Relaxed structures: Ni(111) on MgTiO3(0001) (ilmenite structure)

The metal film is strained to fit the substrate, and the learned potential PET-MAD placed it. DFT then relaxed the substrate's upper half and the film's two nearest planes, with the rest of the film rigid.

The substrate's slab alone (12 Mg, 36 O and 12 Ti atoms), relaxed in r2SCAN+rVV10:
60
Lattice="-7.5649 4.3676 0 -7.5649 -4.3676 0 0 0 26.8238" pbc="T T F"
Mg -12.611 1.453 5.5
Mg -7.568 1.453 5.5
Mg -2.524 1.453 5.5
O -6.908 -2.867 5.789
O -9.117 -1.325 5.79
O -4.074 -1.325 5.79
O -11.72 -0.183 5.789
O -6.676 -0.183 5.789
O -1.633 -0.183 5.789
O -9.43 1.501 5.789
O -4.386 1.501 5.789
O -6.596 3.042 5.79
Ti -10.089 -0.002 6.62
Ti -5.045 -0.002 6.62
Ti -7.567 4.366 6.62
Ti -7.566 -1.457 7.114
Ti -2.523 -1.457 7.114
Ti -5.045 2.91 7.114
O -8.286 -2.975 7.987
O -10.935 -1.322 7.987
O -5.892 -1.322 7.987
O -13.564 -0.074 7.987
O -8.52 -0.074 7.987
O -3.477 -0.074 7.987
O -10.808 1.392 7.987
O -5.765 1.392 7.987
O -8.414 3.046 7.987
Mg -5.043 -2.912 8.915
Mg -7.565 1.456 8.915
Mg -2.522 1.456 8.915
Mg -10.087 0 9.464
Mg -5.044 0 9.464
Mg -0.001 0 9.464
O -6.613 -2.841 10.415
O -9.242 -1.589 10.414
O -4.199 -1.589 10.414
O -11.886 0.061 10.415
O -6.843 0.061 10.415
O -1.799 0.061 10.415
O -9.135 1.526 10.415
O -4.091 1.526 10.415
O -6.72 2.779 10.414
Ti -7.566 -1.456 11.287
Ti -2.523 -1.456 11.287
Ti -5.044 2.911 11.287
Ti -5.044 -2.912 11.784
Ti -7.566 1.455 11.784
Ti -2.523 1.455 11.784
O -8.456 -2.732 12.611
O -11.06 -1.59 12.611
O -6.017 -1.59 12.611
O -13.268 -0.048 12.611
O -8.225 -0.048 12.611
O -3.182 -0.048 12.611
O -10.978 1.636 12.611
O -5.935 1.636 12.611
O -8.538 2.777 12.611
Mg -10.088 -0.001 12.899
Mg -5.045 -0.001 12.899
Mg -0.001 -0.001 12.899

The strained film alone (52 Ni atoms), relaxed in r2SCAN+rVV10:
52
Lattice="-7.5649 4.3676 0 -7.5649 -4.3676 0 0 0 26.8238" pbc="T T F"
Ni -8.331 -3.442 15.232
Ni -4.258 -2.434 15.232
Ni -6.585 -1.762 15.232
Ni -8.913 -1.09 15.232
Ni -2.512 -0.754 15.232
Ni -11.241 -0.418 15.232
Ni -4.84 -0.082 15.232
Ni -13.568 0.254 15.232
Ni -7.167 0.59 15.232
Ni -9.495 1.262 15.232
Ni -3.094 1.598 15.232
Ni -5.421 2.27 15.232
Ni -7.749 2.942 15.232
Ni -5.616 -2.771 17.223
Ni -7.944 -2.099 17.223
Ni -10.271 -1.427 17.223
Ni -3.87 -1.091 17.223
Ni -12.599 -0.755 17.223
Ni -6.198 -0.419 17.223
Ni -14.927 -0.083 17.223
Ni -8.525 0.253 17.223
Ni -2.124 0.589 17.223
Ni -10.853 0.925 17.223
Ni -4.452 1.261 17.223
Ni -6.78 1.933 17.223
Ni -9.107 2.605 17.223
Ni -6.974 -3.107 19.215
Ni -9.301 -2.435 19.215
Ni -11.629 -1.763 19.215
Ni -5.228 -1.427 19.215
Ni -7.556 -0.755 19.215
Ni -1.154 -0.419 19.215
Ni -9.883 -0.083 19.215
Ni -3.482 0.253 19.215
Ni -12.211 0.589 19.215
Ni -5.81 0.925 19.215
Ni -8.137 1.597 19.215
Ni -10.465 2.269 19.215
Ni -6.392 3.277 19.215
Ni -8.332 -3.443 21.216
Ni -4.258 -2.435 21.216
Ni -6.586 -1.763 21.216
Ni -8.913 -1.091 21.216
Ni -2.512 -0.755 21.216
Ni -11.241 -0.419 21.216
Ni -4.84 -0.083 21.216
Ni -13.569 0.253 21.216
Ni -7.168 0.589 21.216
Ni -9.495 1.261 21.216
Ni -3.094 1.597 21.216
Ni -5.422 2.269 21.216
Ni -7.75 2.941 21.216
